Relaxed structures: Ti3TaIn2C2

In Ti3TaIn2C2, every In atom was replaced by Mg, Zn, Cd or Tl. Each began in the structure of Ti3TaIn2C2, and the atoms and the lattice relaxed within its symmetry.

Ti3TaIn2C2 (P3m1), relaxed in PBEsol (our DFT code):
{"group": "P3m1", "cell": {"a": 3.104, "c": 14.161}, "sites": [["C", "1c", "2/3", "1/3", 0.4179], ["C", "1c", "2/3", "1/3", 0.923], ["In", "1a", 0, 0, 0.6638], ["In", "1b", "1/3", "2/3", 0.1705], ["Ta", "1b", "1/3", "2/3", 0.8359], ["Ti", "1a", 0, 0, 0.0009], ["Ti", "1a", 0, 0, 0.3398], ["Ti", "1b", "1/3", "2/3", 0.4962]]}

Ti3TaIn2C2 (P3m1), relaxed in GAM (VASP):
{"group": "P3m1", "cell": {"a": 3.111, "c": 14.431}, "sites": [["C", "1c", "2/3", "1/3", 0.4177], ["C", "1c", "2/3", "1/3", 0.9239], ["In", "1a", 0, 0, 0.6644], ["In", "1b", "1/3", "2/3", 0.1701], ["Ta", "1b", "1/3", "2/3", 0.8366], ["Ti", "1a", 0, 0, 0.3408], ["Ti", "1a", 0, 0, 0.9992], ["Ti", "1b", "1/3", "2/3", 0.4953]]}

Ti3TaIn2C2 (P3m1), relaxed in HSE06 (our DFT code):
{"group": "P3m1", "cell": {"a": 3.108, "c": 14.261}, "sites": [["C", "1c", "2/3", "1/3", 0.4176], ["C", "1c", "2/3", "1/3", 0.9239], ["In", "1a", 0, 0, 0.6641], ["In", "1b", "1/3", "2/3", 0.1704], ["Ta", "1b", "1/3", "2/3", 0.8358], ["Ti", "1a", 0, 0, 0.0006], ["Ti", "1a", 0, 0, 0.34], ["Ti", "1b", "1/3", "2/3", 0.4955]]}

Ti3TaIn2C2 (P3m1), relaxed in HISS+SOC (our DFT code):
{"group": "P3m1", "cell": {"a": 3.095, "c": 14.207}, "sites": [["C", "1c", "2/3", "1/3", 0.4175], ["C", "1c", "2/3", "1/3", 0.9243], ["In", "1a", 0, 0, 0.6641], ["In", "1b", "1/3", "2/3", 0.1703], ["Ta", "1b", "1/3", "2/3", 0.8357], ["Ti", "1a", 0, 0, 0.0007], ["Ti", "1a", 0, 0, 0.3399], ["Ti", "1b", "1/3", "2/3", 0.4955]]}

Ti3TaMg2C2 (P3m1), relaxed in PBEsol (our DFT code):
{"group": "P3m1", "cell": {"a": 3.08, "c": 14.784}, "sites": [["C", "1c", "2/3", "1/3", 0.4192], ["C", "1c", "2/3", "1/3", 0.921], ["Mg", "1a", 0, 0, 0.6665], ["Mg", "1b", "1/3", "2/3", 0.1697], ["Ta", "1b", "1/3", "2/3", 0.8377], ["Ti", "1a", 0, 0, 0.344], ["Ti", "1a", 0, 0, 0.9959], ["Ti", "1b", "1/3", "2/3", 0.494]]}

Ti3TaMg2C2 (P3m1), relaxed in GAM (VASP):
{"group": "P3m1", "cell": {"a": 3.08, "c": 14.776}, "sites": [["C", "1c", "2/3", "1/3", 0.4189], ["C", "1c", "2/3", "1/3", 0.9219], ["Mg", "1a", 0, 0, 0.6667], ["Mg", "1b", "1/3", "2/3", 0.1694], ["Ta", "1b", "1/3", "2/3", 0.8374], ["Ti", "1a", 0, 0, 0.3426], ["Ti", "1a", 0, 0, 0.9963], ["Ti", "1b", "1/3", "2/3", 0.4947]]}

Ti3TaMg2C2 (P3m1), relaxed in HISS+SOC (our DFT code):
{"group": "P3m1", "cell": {"a": 3.081, "c": 14.781}, "sites": [["C", "1c", "2/3", "1/3", 0.4192], ["C", "1c", "2/3", "1/3", 0.9212], ["Mg", "1a", 0, 0, 0.6663], ["Mg", "1b", "1/3", "2/3", 0.1698], ["Ta", "1b", "1/3", "2/3", 0.8386], ["Ti", "1a", 0, 0, 0.3442], ["Ti", "1a", 0, 0, 0.9948], ["Ti", "1b", "1/3", "2/3", 0.494]]}

Ti3TaZn2C2 (P3m1), relaxed in PBEsol (our DFT code):
{"group": "P3m1", "cell": {"a": 3.045, "c": 13.518}, "sites": [["C", "1c", "2/3", "1/3", 0.4184], ["C", "1c", "2/3", "1/3", 0.9224], ["Ta", "1b", "1/3", "2/3", 0.8307], ["Ti", "1a", 0, 0, 0.0056], ["Ti", "1a", 0, 0, 0.3341], ["Ti", "1b", "1/3", "2/3", 0.502], ["Zn", "1a", 0, 0, 0.6656], ["Zn", "1b", "1/3", "2/3", 0.1692]]}

Ti3TaZn2C2 (P3m1), relaxed in GAM (VASP):
{"group": "P3m1", "cell": {"a": 3.042, "c": 13.978}, "sites": [["C", "1c", "2/3", "1/3", 0.4187], ["C", "1c", "2/3", "1/3", 0.9229], ["Ta", "1b", "1/3", "2/3", 0.8326], ["Ti", "1a", 0, 0, 0.0023], ["Ti", "1a", 0, 0, 0.3367], ["Ti", "1b", "1/3", "2/3", 0.4999], ["Zn", "1a", 0, 0, 0.6658], ["Zn", "1b", "1/3", "2/3", 0.1692]]}

Ti3TaZn2C2 (P3m1), relaxed in HISS+SOC (our DFT code):
{"group": "P3m1", "cell": {"a": 3.044, "c": 13.648}, "sites": [["C", "1c", "2/3", "1/3", 0.4183], ["C", "1c", "2/3", "1/3", 0.9228], ["Ta", "1b", "1/3", "2/3", 0.8321], ["Ti", "1a", 0, 0, 0.0043], ["Ti", "1a", 0, 0, 0.3351], ["Ti", "1b", "1/3", "2/3", 0.5007], ["Zn", "1a", 0, 0, 0.6654], ["Zn", "1b", "1/3", "2/3", 0.1693]]}

Ti3TaCd2C2 (P3m1), relaxed in PBEsol (our DFT code):
{"group": "P3m1", "cell": {"a": 3.078, "c": 14.324}, "sites": [["C", "1c", "2/3", "1/3", 0.4182], ["C", "1c", "2/3", "1/3", 0.9225], ["Cd", "1a", 0, 0, 0.6649], ["Cd", "1b", "1/3", "2/3", 0.1695], ["Ta", "1b", "1/3", "2/3", 0.8371], ["Ti", "1a", 0, 0, 0.3402], ["Ti", "1a", 0, 0, 0], ["Ti", "1b", "1/3", "2/3", 0.4955]]}

Ti3TaCd2C2 (P3m1), relaxed in GAM (VASP):
{"group": "P3m1", "cell": {"a": 3.095, "c": 14.714}, "sites": [["C", "1c", "2/3", "1/3", 0.4186], ["C", "1c", "2/3", "1/3", 0.9227], ["Cd", "1a", 0, 0, 0.6656], ["Cd", "1b", "1/3", "2/3", 0.1692], ["Ta", "1b", "1/3", "2/3", 0.8389], ["Ti", "1a", 0, 0, 0.3424], ["Ti", "1a", 0, 0, 0.9967], ["Ti", "1b", "1/3", "2/3", 0.4939]]}

Ti3TaCd2C2 (P3m1), relaxed in HISS+SOC (our DFT code):
{"group": "P3m1", "cell": {"a": 3.083, "c": 14.41}, "sites": [["C", "1c", "2/3", "1/3", 0.4184], ["C", "1c", "2/3", "1/3", 0.9225], ["Cd", "1a", 0, 0, 0.665], ["Cd", "1b", "1/3", "2/3", 0.1693], ["Ta", "1b", "1/3", "2/3", 0.8387], ["Ti", "1a", 0, 0, 0.3412], ["Ti", "1a", 0, 0, 0.998], ["Ti", "1b", "1/3", "2/3", 0.4949]]}

Ti3TaTl2C2 (P3m1), relaxed in PBEsol (our DFT code):
{"group": "P3m1", "cell": {"a": 3.136, "c": 14.119}, "sites": [["C", "1c", "2/3", "1/3", 0.4178], ["C", "1c", "2/3", "1/3", 0.9231], ["Ta", "1b", "1/3", "2/3", 0.8377], ["Ti", "1a", 0, 0, 0.0001], ["Ti", "1a", 0, 0, 0.3405], ["Ti", "1b", "1/3", "2/3", 0.4952], ["Tl", "1a", 0, 0, 0.6633], ["Tl", "1b", "1/3", "2/3", 0.1703]]}

Ti3TaTl2C2 (P3m1), relaxed in GAM (VASP):
{"group": "P3m1", "cell": {"a": 3.153, "c": 14.469}, "sites": [["C", "1c", "2/3", "1/3", 0.4179], ["C", "1c", "2/3", "1/3", 0.9239], ["Ta", "1b", "1/3", "2/3", 0.8389], ["Ti", "1a", 0, 0, 0.3423], ["Ti", "1a", 0, 0, 0.9974], ["Ti", "1b", "1/3", "2/3", 0.4938], ["Tl", "1a", 0, 0, 0.6639], ["Tl", "1b", "1/3", "2/3", 0.17]]}

Ti3TaTl2C2 (P3m1), relaxed in HSE06 (our DFT code):
{"group": "P3m1", "cell": {"a": 3.136, "c": 14.232}, "sites": [["C", "1c", "2/3", "1/3", 0.4176], ["C", "1c", "2/3", "1/3", 0.9241], ["Ta", "1b", "1/3", "2/3", 0.8371], ["Ti", "1a", 0, 0, 0.0001], ["Ti", "1a", 0, 0, 0.3407], ["Ti", "1b", "1/3", "2/3", 0.4947], ["Tl", "1a", 0, 0, 0.6632], ["Tl", "1b", "1/3", "2/3", 0.1705]]}

Ti3TaTl2C2 (P3m1), relaxed in HISS+SOC (our DFT code):
{"group": "P3m1", "cell": {"a": 3.127, "c": 14.081}, "sites": [["C", "1c", "2/3", "1/3", 0.4175], ["C", "1c", "2/3", "1/3", 0.9244], ["Ta", "1b", "1/3", "2/3", 0.8371], ["Ti", "1a", 0, 0, 0.0003], ["Ti", "1a", 0, 0, 0.3402], ["Ti", "1b", "1/3", "2/3", 0.4949], ["Tl", "1a", 0, 0, 0.6632], ["Tl", "1b", "1/3", "2/3", 0.1703]]}

Ti3TaCd2C2 (P3m1), held on the lattice of Ti3TaIn2C2, relaxed in r2SCAN (our DFT code):
{"group": "P3m1", "cell": {"a": 3.125, "c": 14.269}, "sites": [["C", "1c", "2/3", "1/3", 0.4184], ["C", "1c", "2/3", "1/3", 0.9217], ["Cd", "1a", 0, 0, 0.6654], ["Cd", "1b", "1/3", "2/3", 0.1692], ["Ta", "1b", "1/3", "2/3", 0.8381], ["Ti", "1a", 0, 0, 0.3402], ["Ti", "1a", 0, 0, 0.9992], ["Ti", "1b", "1/3", "2/3", 0.4958]]}

Ti3TaCd2C2 (P3m1), held on the lattice of Ti3TaIn2C2, relaxed in PBEsol (our DFT code):
{"group": "P3m1", "cell": {"a": 3.104, "c": 14.161}, "sites": [["C", "1c", "2/3", "1/3", 0.4182], ["C", "1c", "2/3", "1/3", 0.9221], ["Cd", "1a", 0, 0, 0.6653], ["Cd", "1b", "1/3", "2/3", 0.1692], ["Ta", "1b", "1/3", "2/3", 0.8377], ["Ti", "1a", 0, 0, 0.34], ["Ti", "1a", 0, 0, 0.9997], ["Ti", "1b", "1/3", "2/3", 0.4958]]}

Ti3TaCd2C2 (P3m1), held on the lattice of Ti3TaIn2C2, relaxed in GAM (VASP):
{"group": "P3m1", "cell": {"a": 3.111, "c": 14.431}, "sites": [["C", "1c", "2/3", "1/3", 0.4184], ["C", "1c", "2/3", "1/3", 0.9224], ["Cd", "1a", 0, 0, 0.6657], ["Cd", "1b", "1/3", "2/3", 0.1689], ["Ta", "1b", "1/3", "2/3", 0.8394], ["Ti", "1a", 0, 0, 0.3416], ["Ti", "1a", 0, 0, 0.997], ["Ti", "1b", "1/3", "2/3", 0.4945]]}

Ti3TaCd2C2 (P3m1), held on the lattice of Ti3TaIn2C2, relaxed in HISS+SOC (our DFT code):
{"group": "P3m1", "cell": {"a": 3.095, "c": 14.208}, "sites": [["C", "1c", "2/3", "1/3", 0.4183], ["C", "1c", "2/3", "1/3", 0.9226], ["Cd", "1a", 0, 0, 0.6649], ["Cd", "1b", "1/3", "2/3", 0.1693], ["Ta", "1b", "1/3", "2/3", 0.8384], ["Ti", "1a", 0, 0, 0.3405], ["Ti", "1a", 0, 0, 0.9988], ["Ti", "1b", "1/3", "2/3", 0.4953]]}
